Relaxed crystal structures

Li2HgGeO4 (I-42m), relaxed in r2SCAN:
{"group": "I-42m", "cell": {"a": 4.802, "c": 8.149}, "sites": [["Li", "4d", 0, 0.5, 0.25], ["Hg", "2a", 0, 0, 0], ["Ge", "2b", 0, 0, 0.5], ["O", "8i", 0.2069, 0.2069, 0.3692]]}

Na2ZnGeO4 (Pmn21), relaxed in r2SCAN:
{"group": "Pmn2_1", "cell": {"a": 6.336, "b": 6.219, "c": 5.348}, "sites": [["Na", "4b", 0.2462, 0.1635, 0], ["Zn", "2a", 0, 0.3552, 0.4912], ["Ge", "2a", 0, 0.654, 0.9869], ["O", "2a", 0, 0.3995, 0.1272], ["O", "2a", 0, 0.6307, 0.6602], ["O", "4b", 0.2306, 0.8016, 0.0696]]}

K2CdSnO4 (I-4), relaxed in r2SCAN:
{"group": "I-4", "cell": {"a": 6.067, "c": 7.832}, "sites": [["K", "2a", 0, 0, 0], ["K", "2c", 0, 0.5, 0.25], ["Cd", "2b", 0, 0, 0.5], ["Sn", "2d", 0, 0.5, 0.75], ["O", "8g", 0.1668, 0.2758, 0.6232]]}

K2CdSiO4 (Pca21), relaxed in r2SCAN:
{"group": "Pca2_1", "cell": {"a": 11.236, "b": 5.611, "c": 15.979}, "sites": [["K", "4a", 0.0089, 0.0162, 0], ["K", "4a", 0.0145, 0.5009, 0.3814], ["K", "4a", 0.2345, 0.5591, 0.7562], ["K", "4a", 0.2417, 0.0433, 0.6219], ["Cd", "4a", 0.0123, 0.5151, 0.1301], ["Cd", "4a", 0.243, 0.0413, 0.8776], ["Si", "4a", 0.0105, 0.0255, 0.251], ["Si", "4a", 0.233, 0.5195, 0.5093], ["O", "4a", -0.0068, 0.2649, 0.742], ["O", "4a", 0.0292, 0.8533, 0.6615], ["O", "4a", 0.0786, 0.8934, 0.8272], ["O", "4a", 0.1104, 0.3723, 0.5321], ["O", "4a", 0.1452, 0.1262, 0.2726], ["O", "4a", 0.184, 0.3454, 0.9509], ["O", "4a", 0.194, 0.7638, 0.4605], ["O", "4a", 0.1963, 0.5832, 0.0959]]}

Na2HgSiO4 (I-42m), relaxed in r2SCAN:
{"group": "I-42m", "cell": {"a": 4.724, "c": 9.898}, "sites": [["Na", "4d", 0, 0.5, 0.25], ["Hg", "2a", 0, 0, 0], ["Si", "2b", 0, 0, 0.5], ["O", "8i", 0.1953, 0.1953, 0.3991]]}
